Relaxed structures from a DFT study of a free-standing (110) film of 8 cation layers cut from polar orthorhombic (Pca21) HfO2; polar axis c, with 5 H2O taken up on each face per 36 Å² cell

They can include metastable forms, forms that only their symmetry keeps from distorting, and reference structures, such as a clean host or a free molecule. Many lattices were held, and may come from another functional. Learned potentials proposed many of the starting structures, and made any amorphous part.

A film (20 H, 16 Hf and 42 O atoms), relaxed in r2SCAN+rVV10:
78
Lattice="5.0381 0 0 0 7.2419 0 0 0 35.6" pbc="T T F"
H 1.089 1.485 6.987
O 1.282 1.762 7.884
H 1.24 0.943 8.491
O 3.549 5.79 8.918
H 0.34 2.705 8.952
H 2.286 2.74 9.028
H 3.221 4.877 8.956
H 2.757 6.318 9.154
H 0.337 6.638 9.233
O 1.098 7.129 9.583
O 0.046 3.269 9.701
H 4.055 3.17 9.796
O 2.625 3.072 9.875
H 4.375 5.427 10.461
H 3.178 1.435 10.605
O 3.174 0.719 11.267
O 4.953 5.32 11.252
Hf 1.298 3.583 11.472
O 2.383 5.34 11.629
Hf 1.272 7.042 11.666
O 0.594 1.731 12.05
O 3.075 3.181 12.559
Hf 3.752 5.174 13.122
Hf 3.834 1.455 13.221
O 0.504 4.06 13.412
O 0.018 6.831 13.38
O 2.541 7.063 13.48
O 0.016 1.758 14.882
O 3.029 4.64 14.92
O 2.533 1.912 15.02
Hf 1.271 0.061 15.142
Hf 1.241 3.563 15.252
O 0.536 5.504 15.756
O 3.075 6.998 16.222
Hf 3.769 1.701 16.724
Hf 3.767 5.199 16.853
O 5.026 3.375 16.973
O 0.558 0.644 17.064
O 2.506 3.504 17.107
O 3.076 1.152 18.545
O 5.024 5.534 18.503
O 2.506 5.662 18.635
Hf 1.248 3.838 18.756
Hf 1.25 0.094 18.886
O 0.555 2.04 19.386
O 3.055 3.534 19.851
Hf 3.758 5.475 20.357
Hf 3.789 1.734 20.467
O 0.012 7.126 20.588
O 2.533 0.038 20.728
O 0.509 4.399 20.689
O 0.019 1.975 22.13
O 2.535 2.207 22.227
O 3.021 4.978 22.197
Hf 1.312 0.341 22.389
Hf 1.231 3.864 22.488
O 0.553 5.857 23.05
O 3.111 0.065 23.557
Hf 3.788 1.996 23.943
O 4.898 3.699 23.979
Hf 3.813 5.455 24.137
O 0.653 1.078 24.343
O 2.43 3.718 24.358
H 0.658 0.364 25.006
H 1.852 3.611 25.148
O 0.098 5.963 25.736
H 1.53 5.87 25.812
O 2.559 5.773 25.906
O 3.615 1.911 26.027
H 2.856 2.404 26.376
H 0.237 2.722 26.456
H 4.797 6.292 26.584
O 1.028 3.252 26.69
H 0.7 4.164 26.652
H 2.854 6.339 26.652
H 3.751 0.854 27.117
O 3.791 0.036 27.725
H 3.554 0.306 28.613

A film (20 H, 16 Hf and 42 O atoms), relaxed in r2SCAN+rVV10:
78
Lattice="5.0381 0 0 0 7.2419 0 0 0 35.5" pbc="T T F"
H 1.065 1.477 7.007
O 1.275 1.753 7.901
H 1.235 0.935 8.508
O 3.548 5.783 8.933
H 0.338 2.696 8.971
H 2.283 2.734 9.045
H 3.223 4.87 8.969
H 2.755 6.309 9.17
H 0.336 6.628 9.251
O 1.097 7.119 9.6
O 0.043 3.262 9.718
H 4.053 3.162 9.814
O 2.622 3.063 9.892
H 4.373 5.42 10.48
H 3.177 1.426 10.622
O 3.173 0.711 11.284
O 4.951 5.313 11.27
Hf 1.296 3.575 11.489
O 2.381 5.332 11.647
Hf 1.27 7.035 11.684
O 0.592 1.724 12.068
O 3.074 3.174 12.576
Hf 3.75 5.167 13.14
Hf 3.831 1.448 13.238
O 0.503 4.054 13.43
O 0.016 6.825 13.398
O 2.538 7.056 13.498
O 0.012 1.753 14.899
O 3.026 4.633 14.939
O 2.529 1.906 15.037
Hf 1.268 0.056 15.16
Hf 1.237 3.557 15.271
O 0.533 5.498 15.775
O 3.072 6.992 16.239
Hf 3.766 1.697 16.74
Hf 3.764 5.194 16.871
O 5.022 3.371 16.992
O 0.555 0.64 17.08
O 2.501 3.499 17.125
O 5.021 5.528 18.524
O 3.073 1.147 18.561
O 2.503 5.657 18.652
Hf 1.245 3.833 18.777
Hf 1.246 0.089 18.902
O 0.55 2.035 19.403
O 3.058 3.529 19.862
Hf 3.755 5.469 20.375
Hf 3.785 1.731 20.483
O 0.004 7.124 20.608
O 2.523 0.037 20.735
O 0.515 4.4 20.715
O 0.016 1.991 22.139
O 3.03 4.952 22.212
O 2.522 2.221 22.255
Hf 1.303 0.346 22.395
Hf 1.224 3.87 22.523
O 0.565 5.855 23.071
O 3.144 0.07 23.467
Hf 3.772 2.008 23.947
O 4.901 3.691 24.023
Hf 3.814 5.475 24.137
O 0.627 1.07 24.354
O 2.455 3.763 24.433
H 0.642 0.385 25.041
H 1.916 3.66 25.257
O 0.077 5.876 25.778
H 1.553 6.006 25.827
O 2.57 6.14 25.839
O 3.311 1.522 25.925
H 2.723 7.114 25.947
H 2.646 2.084 26.348
H 0.638 4.212 26.603
H 4.746 6.268 26.578
O 1.282 3.517 26.837
H 4.437 1.249 27.01
H 0.777 2.725 27.117
O 0.207 1.095 27.587
H 4.925 1.086 28.493

A film (20 H, 16 Hf and 42 O atoms), relaxed in r2SCAN+rVV10:
78
Lattice="5.0381 0 0 0 7.2419 0 0 0 35.1" pbc="T T F"
H 1.042 1.488 7.017
O 1.272 1.759 7.906
H 1.225 0.942 8.514
O 3.526 5.786 8.949
H 0.32 2.699 8.983
H 3.2 4.873 8.986
H 2.264 2.744 9.053
H 2.734 6.314 9.183
H 0.316 6.637 9.26
O 1.077 7.127 9.61
O 0.024 3.266 9.727
H 4.034 3.167 9.823
O 2.602 3.072 9.901
H 4.354 5.426 10.489
H 3.158 1.433 10.631
O 3.154 0.718 11.294
O 4.932 5.319 11.28
Hf 1.277 3.582 11.499
O 2.362 5.339 11.657
Hf 1.252 7.041 11.693
O 0.574 1.73 12.077
O 3.055 3.181 12.586
Hf 3.732 5.174 13.15
Hf 3.814 1.455 13.248
O 0.484 4.059 13.44
O 5.037 6.831 13.408
O 2.521 7.063 13.507
O 5.035 1.758 14.909
O 3.009 4.639 14.949
O 2.513 1.913 15.048
Hf 1.251 0.061 15.169
Hf 1.22 3.563 15.28
O 0.515 5.504 15.785
O 3.055 6.997 16.25
Hf 3.75 1.702 16.751
Hf 3.748 5.2 16.882
O 5.006 3.376 17.002
O 0.538 0.644 17.09
O 2.486 3.506 17.136
O 5.006 5.532 18.536
O 3.057 1.153 18.571
O 2.489 5.663 18.664
Hf 1.231 3.838 18.788
Hf 1.232 0.095 18.911
O 0.535 2.04 19.412
O 3.042 3.534 19.876
Hf 3.742 5.474 20.387
Hf 3.77 1.738 20.497
O 5.029 7.13 20.618
O 2.51 0.042 20.747
O 0.503 4.405 20.727
O 5.037 2 22.143
O 3.022 4.95 22.226
O 2.506 2.223 22.276
Hf 1.287 0.361 22.402
Hf 1.211 3.869 22.533
O 0.557 5.859 23.071
O 3.129 0.063 23.48
Hf 3.754 1.997 23.983
O 4.881 3.692 24.033
Hf 3.818 5.477 24.134
O 0.636 1.094 24.361
O 2.433 3.771 24.473
H 0.564 0.345 24.994
H 1.834 3.677 25.25
O 0.132 6.076 25.691
H 1.574 6.041 25.818
O 3.405 1.442 25.935
O 2.612 6.11 25.904
H 2.831 7.088 26.007
H 0.605 2.298 26.303
H 2.84 2.005 26.477
H 4.803 6.25 26.562
O 1.055 3.026 26.76
H 0.304 3.555 27.105
H 3.243 4.893 27.16
O 3.764 4.287 27.719
H 3.11 3.683 28.083

A film (20 H, 16 Hf and 42 O atoms), relaxed in r2SCAN+rVV10:
78
Lattice="5.0381 0 0 0 7.2419 0 0 0 35.9" pbc="T T F"
H 1.296 3.721 7.022
O 1.544 4.11 7.863
H 3.067 5.422 8.441
H 0.854 3.814 8.517
O 3.496 6.093 8.99
H 2.474 3.186 9.139
H 2.737 6.635 9.287
H 0.307 7.026 9.315
H 0.418 2.106 9.737
O 1.019 0.22 9.805
O 0.212 3.053 9.9
H 3.811 3.116 10.044
O 2.773 3.028 10.053
H 4.347 5.406 10.562
H 3.209 1.312 10.708
O 4.944 5.3 11.334
O 3.19 0.678 11.44
Hf 1.294 3.565 11.666
O 2.363 5.335 11.761
Hf 1.248 7.039 11.796
O 0.622 1.723 12.29
O 3.09 3.173 12.706
Hf 3.736 5.176 13.252
Hf 3.822 1.437 13.382
O 0.003 6.812 13.523
O 0.504 4.078 13.554
O 2.532 7.042 13.637
O 0.005 1.755 15.037
O 3.03 4.629 15.058
O 2.522 1.904 15.165
Hf 1.262 0.054 15.284
Hf 1.234 3.559 15.401
O 0.535 5.497 15.908
O 3.068 6.992 16.368
Hf 3.762 1.695 16.871
Hf 3.761 5.194 16.995
O 5.018 3.37 17.122
O 0.549 0.636 17.21
O 2.497 3.5 17.248
O 3.068 1.147 18.69
O 5.016 5.525 18.653
O 2.5 5.655 18.777
Hf 1.242 3.831 18.905
Hf 1.244 0.088 19.028
O 0.548 2.033 19.531
O 3.055 3.529 19.991
Hf 3.753 5.466 20.498
Hf 3.782 1.729 20.616
O 0.003 7.121 20.734
O 0.512 4.397 20.842
O 2.525 0.028 20.863
O 0.012 1.985 22.264
O 3.024 4.947 22.346
O 2.522 2.213 22.376
Hf 1.303 0.347 22.517
Hf 1.218 3.85 22.648
O 0.571 5.853 23.193
O 3.14 0.061 23.609
Hf 3.767 1.987 24.104
O 4.882 3.691 24.139
Hf 3.814 5.46 24.234
O 0.67 1.106 24.46
O 2.426 3.726 24.567
H 0.69 0.472 25.191
H 1.828 3.62 25.339
O 0.257 5.998 25.846
H 1.295 5.91 25.855
O 2.734 5.973 26.002
O 3.539 1.563 26.095
H 2.939 6.92 26.164
H 2.826 1.999 26.585
H 0.219 2.391 26.614
H 4.996 5.838 26.76
O 0.979 2.933 26.911
H 3.378 5.213 27.387
H 0.549 3.605 27.46
O 4.07 4.918 28.039
H 3.829 5.318 28.878

A film (20 H, 16 Hf and 42 O atoms), relaxed in r2SCAN+rVV10:
78
Lattice="5.0381 0 0 0 7.2419 0 0 0 35.6" pbc="T T F"
H 0.943 4.705 6.981
O 1.456 4.36 7.716
H 2.942 5.379 8.332
H 0.803 3.982 8.359
O 3.543 6.024 8.747
H 2.45 3.046 8.876
H 0.359 7.01 9.042
H 2.905 6.674 9.094
H 0.397 2.103 9.484
O 1.013 0.254 9.563
O 0.187 3.047 9.666
O 2.761 3.003 9.789
H 3.812 3.1 9.768
H 4.362 5.403 10.296
H 3.204 1.333 10.475
O 4.95 5.302 11.08
O 3.198 0.674 11.186
Hf 1.289 3.566 11.417
O 2.365 5.333 11.501
Hf 1.25 7.039 11.541
O 0.633 1.721 12.05
O 3.097 3.172 12.442
Hf 3.737 5.177 12.994
Hf 3.823 1.435 13.129
O 0.507 4.081 13.3
O 0.003 6.812 13.27
O 2.534 7.037 13.383
O 0.006 1.758 14.783
O 3.034 4.627 14.801
O 2.523 1.904 14.906
Hf 1.263 0.055 15.027
Hf 1.236 3.559 15.147
O 0.54 5.497 15.655
O 3.071 6.993 16.109
Hf 3.763 1.697 16.613
Hf 3.762 5.195 16.737
O 5.019 3.371 16.867
O 0.552 0.639 16.952
O 2.498 3.5 16.989
O 3.07 1.147 18.431
O 5.016 5.528 18.394
O 2.5 5.656 18.517
Hf 1.242 3.832 18.646
Hf 1.245 0.089 18.769
O 0.551 2.035 19.272
O 3.058 3.531 19.728
Hf 3.754 5.468 20.237
Hf 3.782 1.731 20.355
O 0.003 7.124 20.473
O 2.525 0.029 20.602
O 0.513 4.399 20.58
O 0.012 1.988 22.002
O 2.522 2.216 22.114
O 3.023 4.948 22.084
Hf 1.303 0.349 22.255
Hf 1.217 3.852 22.386
O 0.569 5.855 22.928
O 3.14 0.063 23.346
Hf 3.766 1.989 23.843
O 4.88 3.693 23.876
Hf 3.812 5.463 23.971
O 0.67 1.109 24.198
O 2.424 3.729 24.305
H 0.689 0.475 24.929
H 1.827 3.624 25.078
H 1.294 5.913 25.59
O 0.255 6.001 25.58
O 2.732 5.976 25.739
O 3.536 1.567 25.834
H 2.937 6.923 25.901
H 2.825 2.003 26.325
H 0.22 2.396 26.359
H 4.994 5.843 26.494
O 0.979 2.938 26.658
H 3.378 5.215 27.128
H 0.548 3.61 27.205
O 4.071 4.923 27.78
H 3.83 5.323 28.619

A film (20 H, 16 Hf and 42 O atoms), relaxed in r2SCAN+rVV10:
78
Lattice="5.0381 0 0 0 7.2419 0 0 0 35.3" pbc="T T F"
H 1.57 4.732 7.024
O 2.372 4.188 7.101
H 3.137 4.793 7.141
O 4.861 5.313 7.706
H 0.17 6.083 8.213
H 5.028 4.519 8.259
H 2.415 3.396 8.49
H 1.644 0.425 8.631
H 0.302 2.23 9.025
O 0.914 0.146 9.192
O 2.63 2.997 9.394
O 0.086 3.114 9.365
H 3.65 3.095 9.468
H 3.306 1.246 10.08
H 4.302 5.351 10.05
O 3.216 0.638 10.824
O 4.948 5.294 10.767
Hf 1.277 3.532 11.05
O 2.375 5.305 11.127
Hf 1.263 7.017 11.185
O 0.635 1.689 11.695
O 3.098 3.145 12.087
Hf 3.729 5.147 12.656
Hf 3.826 1.412 12.775
O 0.001 6.787 12.924
O 0.504 4.057 12.957
O 2.526 7.014 13.015
O 5.037 1.731 14.434
O 3.024 4.6 14.458
O 2.517 1.876 14.556
Hf 1.255 0.027 14.675
Hf 1.228 3.532 14.8
O 0.531 5.471 15.309
O 3.064 6.964 15.757
Hf 3.755 1.668 16.265
Hf 3.755 5.168 16.394
O 5.011 3.343 16.52
O 0.544 0.61 16.603
O 2.491 3.472 16.646
O 3.063 1.12 18.085
O 5.009 5.499 18.051
O 2.493 5.63 18.174
Hf 1.235 3.805 18.302
Hf 1.237 0.063 18.424
O 0.543 2.007 18.928
O 3.049 3.503 19.388
Hf 3.747 5.441 19.896
Hf 3.776 1.703 20.013
O 5.036 7.095 20.13
O 0.505 4.37 20.24
O 2.519 0.003 20.26
O 0.006 1.959 21.661
O 3.018 4.922 21.744
O 2.516 2.188 21.775
Hf 1.297 0.322 21.914
Hf 1.212 3.825 22.045
O 0.565 5.827 22.59
O 3.134 0.036 23.008
Hf 3.761 1.962 23.502
O 4.876 3.665 23.537
Hf 3.808 5.436 23.633
O 0.664 1.081 23.858
O 2.42 3.702 23.966
H 0.684 0.447 24.59
H 1.822 3.596 24.738
O 0.253 5.972 25.244
H 1.29 5.886 25.253
O 2.73 5.95 25.401
O 3.532 1.538 25.493
H 2.935 6.897 25.562
H 2.819 1.974 25.983
H 0.211 2.366 26.015
H 4.992 5.813 26.158
O 0.972 2.906 26.311
H 3.374 5.192 26.785
H 0.544 3.578 26.861
O 4.067 4.897 27.437
H 3.826 5.296 28.276
